Relaxed structures: amorphous Si oxynitride with 78% N

A learned potential made each cell by melting and quenching, and DFT then relaxed it at 0 K.

A cell of the glass, with its volume free (N46O13Si41), relaxed in r2SCAN+rVV10:
100
Lattice="10.4635 0 0 0 10.4635 0 0 0 10.4635" pbc="T T T"
Si 0.326 0.799 0.134
N 9.856 2.257 0.1
Si 3.042 4.941 0.104
O 4.944 7.74 0.29
N 5.481 2.358 0.475
Si 9.217 3.772 0.504
O 7.661 3.358 0.68
O 1.874 5.844 0.836
Si 3.951 2.822 1.07
N 7.563 0.879 1.304
N 3.144 9.463 1.252
N 4.038 4.493 1.484
Si 7.184 9.622 1.536
N 0.612 0.15 1.671
Si 6.729 2.349 1.712
Si 4.345 8.295 1.689
N 8.784 8.899 1.652
O 9.609 4.73 1.767
Si 2.291 0.279 2.077
N 3.353 1.67 2.204
Si 1.781 6.706 2.29
N 5.849 8.905 2.403
N 0.728 7.907 2.494
Si 10.24 9.225 2.496
N 3.536 7.024 2.566
Si 4.214 5.464 2.851
N 7.604 3.567 3.19
O 5.788 5.776 3.204
N 5.866 1.945 3.267
Si 9.018 4.535 3.256
O 1.545 5.465 3.386
Si 4.297 1.363 3.645
O 2.136 0.137 3.662
O 3.773 4.551 4.13
Si 6.805 4.94 4.08
Si 5.773 9.209 4.087
O 4.553 10.272 4.099
O 10.107 3.873 4.203
N 9.913 9.89 4.187
N 8.278 5.767 4.296
O 7.277 9.731 4.377
Si 6.944 2.53 4.483
Si 0.811 4.908 4.7
Si 1.074 10.069 4.752
N 3.724 2.003 5.132
N 1.922 8.625 5.116
Si 8.542 10.415 5.109
N 5.234 8.132 5.319
Si 3.259 3.636 5.352
N 6.37 3.895 5.371
N 7.923 1.588 5.513
N 0.176 6.279 5.551
N 1.584 3.767 5.688
Si 8.917 6.307 5.806
Si 3.521 8.503 5.797
N 1.206 0.842 5.892
Si 1.28 7.46 6.202
Si 2.93 0.998 6.317
N 7.995 7.693 6.408
Si 0.971 2.382 6.599
O 3.978 4.183 6.664
N 2.944 7.139 6.722
Si 6.182 7.599 6.692
N 3.749 10.015 6.652
Si 5.561 4.358 6.77
N 8.735 10.248 6.872
N 5.8 5.994 7.164
Si 8.394 1.428 7.254
N 8.713 5.394 7.298
N 0.265 8.327 7.305
Si 9.081 8.668 7.346
N 9.842 2.598 7.363
N 2.384 2.101 7.562
Si 9.47 4.096 8.022
N 5.732 8.578 8.091
Si 4.401 9.764 8.204
N 5.846 3.763 8.404
Si 2.942 6.916 8.433
N 1.395 6.28 8.7
N 4.518 0.996 8.837
N 7.473 1.632 8.771
Si 5.544 5.43 8.839
Si 8.377 6.098 8.938
Si 0.483 7.617 8.881
N 3.235 8.684 8.968
Si 2.899 1.811 9.121
N 9.151 7.691 9.126
Si 5.81 2.19 9.225
N 3.942 5.778 9.311
N 9.277 4.732 9.564
N 6.822 6.355 9.569
Si 6.133 7.976 9.7
N 9.477 10.409 9.814
N 1.901 0.623 9.903
O 0.895 8.591 10.131
Si 8.402 1.243 10.243
N 2.917 3.186 10.17
Si 2.341 9.405 10.191
N 7.132 9.135 10.334
Si 8.839 8.932 10.387

A cell of the glass, with its volume free (N46O13Si41), relaxed in r2SCAN+rVV10:
100
Lattice="10.4327 0 0 0 10.4327 0 0 0 10.4327" pbc="T T T"
Si 8.237 3.738 0.056
Si 8.047 0.792 0.29
N 7.105 2.522 0.431
Si 2.781 0.23 0.632
N 9.378 9.945 0.649
Si 8.209 8.644 0.666
N 6.94 9.88 0.792
N 2.514 3.738 0.864
Si 0.925 4.452 1.085
N 1.399 0.939 1.332
N 1.302 6.234 1.397
Si 0.206 7.748 1.416
Si 5.112 5.954 1.502
N 6.766 6.297 1.488
N 8.762 4.509 1.613
N 3.917 9.885 1.637
Si 6.158 2.904 1.845
N 8.993 7.449 1.798
Si 5.611 10.193 1.802
N 4.985 4.181 1.946
Si 10.364 0.12 1.978
N 8.85 1.459 2.116
N 0.473 3.358 2.296
N 3.951 7.08 2.33
N 5.858 1.314 2.42
Si 3.398 3.699 2.358
Si 8.172 6.012 2.376
N 0.764 9 2.422
Si 1.401 1.943 2.725
Si 9.266 3.158 2.722
Si 2.434 6.411 2.726
Si 4.049 8.764 2.948
Si 7.435 1.352 3.18
O 2.833 4.949 3.225
N 5.684 9.105 3.174
N 7.177 3.082 3.346
N 2.842 2.493 3.514
N 0.388 0.897 3.618
N 1.49 7.038 3.965
Si 1.349 8.774 4.013
N 7.86 5.695 4.09
O 7.606 0.172 4.248
N 3.018 9.277 4.327
N 9.296 3.32 4.51
Si 7.768 4.031 4.647
Si 6.452 9.495 4.619
Si 2.456 3.225 5.087
O 7.273 8.182 5.107
Si 10.427 0.625 5.247
O 5.516 6.116 5.23
N 1.207 4.386 5.288
N 0.393 9.359 5.307
Si 1.364 6.062 5.378
Si 7.115 6.6 5.385
O 3.867 3.89 5.651
N 5.368 10.088 5.804
N 1.176 2.039 5.933
Si 10.346 3.374 5.858
Si 3.627 9.818 5.9
Si 4.3 5.435 6.097
O 0.039 6.744 6.06
O 7.285 4.028 6.227
N 2.829 6.306 6.229
N 9.271 1.077 6.373
Si 0.033 8.295 6.607
N 7.883 6.371 6.98
N 3.933 8.577 7.121
N 3.025 0.624 7.169
N 9.698 3.998 7.381
Si 5.421 9.35 7.373
Si 8.105 4.766 7.526
Si 2.79 7.415 7.538
N 9.138 8.889 7.506
Si 1.517 1.379 7.561
O 4.953 5.597 7.58
N 1.336 8.236 7.674
O 6.53 8.342 7.7
Si 9.236 0.229 7.829
Si 7.981 7.779 8.012
N 0.453 0.26 8.391
N 1.585 2.774 8.624
O 5.269 10.393 8.602
Si 3.699 0.297 8.777
Si 0.14 3.672 8.84
O 8.195 0.678 9.03
Si 4.206 5.45 9.006
N 2.802 6.444 8.996
O 3.992 3.866 9.082
Si 1.131 9.223 9.059
N 7.688 4.856 9.274
N 7.877 7.568 9.724
N 2.654 9.654 9.662
Si 2.889 2.943 9.802
O 9.525 2.914 9.878
N 0.527 4.974 9.882
Si 1.393 6.459 9.947
N 3.606 1.448 10.085
Si 6.91 6.218 10.149
N 5.184 6.091 10.193
N 0.58 7.956 10.157

A cell of the glass, with its volume free (N46O13Si41), relaxed in r2SCAN+rVV10:
100
Lattice="10.4378 0 0 0 10.4378 0 0 0 10.4378" pbc="T T T"
Si 8.345 2.411 0.001
Si 6.49 4.528 0.248
Si 1.676 5.659 0.287
N 5.741 6.03 0.387
N 5.833 0.151 0.599
Si 0.631 2.876 0.742
Si 4.286 9.703 0.719
N 4.33 7.977 0.798
N 1.177 9.505 0.919
N 1.971 2.028 1.063
N 9.372 5.952 1.16
Si 8.411 7.337 1.296
N 7.899 1.908 1.646
Si 1.927 0.523 1.652
O 6.183 3.855 1.698
Si 5.367 6.95 1.833
Si 6.543 0.89 1.944
N 1.56 5.567 2.03
O 3.437 10.325 1.955
N 9.104 8.714 2.096
N 10.122 3.49 2.246
N 6.943 7.515 2.292
O 3.615 3.761 2.381
Si 10.316 5.237 2.369
Si 0.314 9.165 2.389
Si 8.719 2.814 2.816
Si 5.103 3.338 2.819
N 5.356 1.672 2.916
Si 2.885 5.115 2.946
N 4.323 6.204 3.018
N 0.824 0.272 3.053
Si 7.748 8.797 3.183
N 6.953 10.271 3.239
N 0.721 8.047 3.634
N 9.571 5.791 3.8
Si 5.629 0.49 4.151
N 8.247 3.288 4.383
N 5.533 4.104 4.364
O 4.731 9.587 4.436
Si 9.796 7.338 4.542
Si 4.497 5.477 4.604
Si 0.986 0.687 4.672
N 2.786 4.917 4.671
N 8.381 8.41 4.742
Si 9.254 4.638 5.015
Si 6.626 3.123 5.236
Si 1.437 8.334 5.163
N 6.009 1.506 5.43
N 1.322 2.094 5.361
Si 4.601 8.429 5.603
N 4.652 6.682 5.735
O 0.205 4.386 5.759
N 0.869 9.858 5.76
N 0.321 7.247 5.949
O 8.336 5.514 6.017
N 2.946 8.592 6.039
Si 1.802 4.554 6.096
Si 7.707 9.032 6.244
N 6.036 8.636 6.506
O 7.804 0.192 6.736
Si 6.593 1.389 7.04
N 6.863 3.206 6.962
Si 1.406 1.932 7.05
Si 1.988 9.611 7.111
N 2.145 5.958 7.176
Si 3.819 6.267 7.21
N 8.471 8.015 7.41
N 2.013 3.472 7.459
N 4.413 4.676 7.547
Si 8.406 6.286 7.451
N 2.544 0.695 7.595
Si 0.768 6.892 7.579
O 10.422 1.383 7.757
Si 6.061 4.423 7.928
N 6.81 6.042 8.015
Si 6.073 7.737 8.01
N 5.438 0.877 8.212
N 1.369 8.466 8.262
N 9.823 5.963 8.394
N 4.451 7.333 8.432
Si 3.202 4.001 8.622
Si 3.791 1.042 8.704
Si 8.4 8.626 9.027
N 6.74 8.998 9.05
Si 9.621 0.845 9.07
N 7.853 1.202 9.268
O 3.582 2.549 9.273
Si 6.443 0.179 9.428
O 5.848 3.748 9.421
N 9.715 9.601 9.444
O 3.603 10.227 9.764
N 3.142 5.372 9.912
Si 0.801 8.72 9.883
Si 9.552 5.174 9.996
Si 4.344 6.684 10.016
O 8.335 7.448 10.123
N 8.156 4.119 10.221
N 9.952 1.955 10.306
N 0.624 4.38 10.272
O 1.003 7.118 10.318

A cell of the glass, with its volume free (N46O13Si41), relaxed in r2SCAN+rVV10:
100
Lattice="10.6001 0 0 0 10.6001 0 0 0 10.6001" pbc="T T T"
N 3.005 1.782 0.019
N 5.751 3.094 0.129
Si 2.631 5.5 0.177
N 7.245 10.109 0.184
Si 8.13 5.625 0.53
N 9.634 6.242 0.522
O 0.211 8.738 0.476
Si 3.024 0.175 0.557
N 8.065 3.889 0.583
Si 5.708 6.568 0.579
Si 9.242 2.549 0.675
N 4.243 5.722 0.678
N 0.376 2.903 0.997
O 5.438 8.103 0.961
Si 5.895 9.639 1.209
O 4.542 10.526 1.152
Si 8.186 10.558 1.63
N 1.776 0.129 1.738
Si 6.462 3.721 1.723
O 8.482 1.582 1.778
N 6.646 5.67 1.754
N 1.992 5.081 1.943
Si 0.61 9.436 1.852
Si 3.853 5.125 2.236
N 9.645 10.003 2.333
Si 1.038 3.56 2.479
N 6.854 9.908 2.619
N 4.702 3.77 2.791
N 1.522 8.31 2.858
Si 1.924 6.651 3.014
N 7.446 3.773 3.227
Si 2.016 0.834 3.325
N 2.231 2.543 3.319
N 3.629 6.472 3.271
Si 7.005 5.454 3.444
O 10.349 3.758 3.472
N 8.615 5.979 3.728
Si 8.901 4.263 4.068
Si 9.748 10.123 4.065
N 3.235 10.379 4.146
Si 3.73 3.123 4.182
N 0.768 0.032 4.262
O 1.026 6.117 4.26
O 9.87 8.507 4.348
Si 1.896 9.274 4.336
Si 7 9.608 4.297
N 5.931 5.714 4.694
Si 4.236 5.914 4.757
Si 8.882 7.308 4.75
N 8.344 10.573 4.888
N 7.305 8.024 4.95
N 3.303 4.502 5.168
Si 4.304 0.278 5.405
N 4.224 2.004 5.384
N 5.9 10.296 5.412
Si 0.904 6.896 5.723
N 1.84 8.337 5.708
N 8.599 4.326 5.782
Si 6.154 7.052 5.773
N 4.465 7.301 5.78
O 7.074 2.13 5.901
N 9.852 6.807 6.09
Si 7.258 0.556 6.151
Si 2.063 4.463 6.436
Si 3.067 7.529 6.652
Si 7.987 3.107 6.827
Si 9.559 5.309 6.83
N 2.099 6.147 6.754
N 2.111 2.775 6.917
N 0.384 4.411 6.951
N 3.749 0.232 7.118
Si 3.613 1.975 7.057
N 9.49 2.158 7.163
O 6.611 6.74 7.281
Si 0.445 2.8 7.482
N 7.548 0.336 7.85
N 7.164 3.629 8.165
O 8.877 5.763 8.245
N 3.324 8.141 8.154
Si 9.071 1.059 8.406
O 4.408 2.569 8.372
Si 3.931 9.722 8.446
Si 7.631 6.774 8.531
Si 9.8 8.952 8.52
N 10.226 10.488 8.588
N 8.182 8.414 8.684
N 0.407 7.829 8.786
O 5.498 9.519 8.894
O 0.644 2.45 9.067
Si 7.104 9.788 9.056
Si 2.068 8.236 9.316
Si 7.276 3.097 9.694
N 8.619 1.928 9.82
N 2.794 9.755 9.812
Si 4.143 2.916 9.961
N 2.698 4.054 9.951
N 6.934 6.295 10.014
Si 1.593 2.745 10.321
Si 0.141 7.211 10.44
N 1.874 6.927 10.472

A cell of the glass, with its volume free (N46O13Si41), relaxed in r2SCAN+rVV10:
100
Lattice="10.4037 0 0 0 10.4037 0 0 0 10.4037" pbc="T T T"
Si 2.669 2.375 0.046
N 4.308 2.917 0.215
Si 8.101 2.705 0.27
N 1.604 3.784 0.33
O 3.208 7.143 0.378
Si 4.687 7.554 0.864
O 6.897 9.783 1.371
Si 5.185 10.386 1.424
N 2.208 1.791 1.625
Si 0.024 9.474 1.612
N 5.119 6.243 1.749
O 8.365 2.685 1.88
Si 4.681 2.957 1.887
N 4.381 8.962 1.858
N 9.182 8.336 2.017
Si 1.854 3.478 2.127
O 6.11 3.579 2.219
O 4.908 1.317 2.3
N 1.636 9.364 2.305
N 7.955 5.554 2.38
N 10.165 0.564 2.525
N 3.447 4.048 2.574
Si 1.528 0.684 2.716
Si 7.623 3.882 2.718
Si 7.724 9.04 2.66
O 0.268 5.989 2.766
Si 6.437 6.285 2.829
Si 9.219 6.737 2.771
Si 4.067 5.633 2.972
Si 3.085 8.661 3.044
N 0.833 3.643 3.534
N 7.052 7.739 3.496
N 3.141 6.994 3.667
Si 9.114 0.898 3.779
N 7.759 10.325 3.797
N 5.463 5.439 3.922
N 1.852 1.336 4.249
O 7.936 3.5 4.218
Si 0.401 5.199 4.238
O 3.323 9.722 4.251
O 9.308 7.015 4.412
Si 0.787 2.51 4.909
Si 7.847 7.336 5.117
Si 3.009 0.591 5.231
N 9.642 1.655 5.179
Si 2.933 6.658 5.426
N 5.626 9.042 5.412
Si 6.975 9.949 5.386
N 9.771 4.574 5.506
Si 5.66 5.14 5.532
N 1.487 5.746 5.505
O 4.352 1.47 5.569
Si 8.019 4.225 5.75
N 7.274 5.862 5.766
N 6.176 3.638 5.991
N 8.14 8.784 6.012
N 4.139 5.604 6.146
N 7.063 1.056 6.198
Si 5.659 2.106 6.403
N 3.193 8.038 6.41
N 1.405 2.985 6.506
Si 0.687 4.616 6.623
N 2.034 0.287 6.706
Si 8.62 1.657 6.698
Si 4.89 8.535 6.767
N 8.399 3.304 7.301
Si 8.696 9.132 7.548
Si 2.697 9.285 7.468
N 9.296 0.342 7.691
Si 1.688 1.688 7.701
Si 4.338 5.94 7.796
N 5.484 7.234 7.811
N 4.314 9.777 7.821
N 9.872 8.002 8.014
N 5.245 2.086 8.08
N 0.282 4.976 8.248
O 2.852 6.062 8.468
O 5.013 4.76 8.635
Si 4.458 0.74 8.763
Si 8.067 4.255 8.795
N 8.067 6.066 8.819
Si 9.809 6.425 8.76
N 0.41 2.083 8.872
Si 6.783 7.375 8.918
N 2.038 8.669 8.885
N 7.503 8.993 8.856
N 2.836 1.43 9.025
Si 9.744 0.804 9.301
Si 5.313 3.315 9.283
Si 0.424 8.572 9.321
Si 0.381 3.722 9.533
Si 2.208 7.063 9.543
N 6.87 3.543 9.844
N 9.212 3.824 10.047
N 0.535 6.966 10.027
Si 7.074 10.21 10.007
N 8.222 1.098 10.081
N 5.416 0.275 10.158
O 5.99 7.667 10.326
N 10.332 9.868 10.29

A cell of the glass, with its volume free (N46O13Si41), relaxed in r2SCAN+rVV10:
100
Lattice="10.4468 0 0 0 10.4468 0 0 0 10.4468" pbc="T T T"
O 7.605 5.514 0.038
O 6.631 0.564 0.32
Si 3.843 3.217 0.376
Si 0.588 3.353 0.403
N 9.754 2.311 0.777
N 3.85 4.939 0.796
Si 7.2 9.61 0.875
N 6.901 3.006 1.014
Si 2.252 5.613 1.078
N 8.895 9.889 1.275
Si 9.617 8.316 1.365
N 0.888 4.647 1.546
Si 7.659 5.83 1.596
Si 8.476 3.086 1.722
Si 9.61 0.892 1.823
N 4.285 2.516 1.857
N 8.364 7.336 2.083
O 0.64 8.385 2.059
Si 4.39 5.795 2.223
N 2.802 6.793 2.207
N 8.736 4.653 2.296
N 6.077 6.27 2.339
N 6.394 9.144 2.349
Si 5.91 2.508 2.382
O 0.608 0.59 2.503
N 8.578 1.843 2.857
Si 10.33 4.929 2.93
O 6.119 1.071 3.011
Si 6.894 7.667 3.025
Si 1.462 7.463 3.172
O 1.963 2.619 3.335
Si 3.521 3.04 3.286
O 0.274 6.383 3.42
N 3.902 4.691 3.451
O 6.374 3.58 3.551
Si 6.33 10.121 3.784
Si 1.122 1.323 3.866
O 0.125 4.038 4.271
Si 8.411 1.498 4.508
N 4.403 2.304 4.533
O 7.769 10.432 4.598
N 2.356 0.469 4.739
N 6.717 8.014 4.731
N 10.1 1.433 4.837
N 1.675 8.066 4.758
N 5.016 9.946 4.914
Si 3.86 5.365 4.983
Si 5.791 3.242 5.078
N 4.12 7.053 5.093
Si 4 0.84 5.255
N 2.212 5.389 5.563
Si 5.16 8.308 5.575
Si 1.857 9.522 5.561
N 7.256 2.408 5.7
Si 0.939 4.248 5.697
N 9.134 7.465 5.803
N 5.027 4.525 5.969
Si 2.661 7.154 6.111
Si 7.585 8.14 6.31
N 1.361 2.598 6.44
Si 0.127 1.31 6.453
N 0.49 10.037 6.515
N 2.997 8.975 6.707
N 10.087 4.721 6.76
Si 9.987 8.676 6.81
N 4.191 1.538 6.892
Si 9.545 6.304 7.023
N 6.026 8.227 7.129
Si 2.707 2.271 7.432
Si 7.725 2.346 7.365
N 9.4 1.957 7.5
Si 4.462 4.976 7.584
N 3.473 6.466 7.582
N 0.411 7.345 7.62
N 8.538 9.085 7.62
Si 9.659 3.625 8.04
N 3.09 3.873 7.995
N 8.255 6.44 8.202
O 2.257 0.86 8.318
Si 2.931 9.752 8.273
Si 4.949 1.159 8.363
O 6.675 1.444 8.374
N 7.97 3.719 8.394
N 5.622 5.066 8.701
Si 5.655 8.604 8.827
N 4.611 10 8.764
Si 7.218 5.208 8.91
Si 8.435 8.022 9.011
Si 1.927 4.355 9.112
Si 3.302 7.123 9.113
N 0.245 4.052 9.275
Si 0.845 7.542 9.267
N 2.249 8.53 9.281
N 4.832 2.311 9.676
O 4.723 7.563 9.715
N 1.959 6.093 9.807
N 7.068 8.614 9.875
N 9.84 7.877 10.112
Si 6.435 2.025 10.156
N 2.208 3.103 10.341
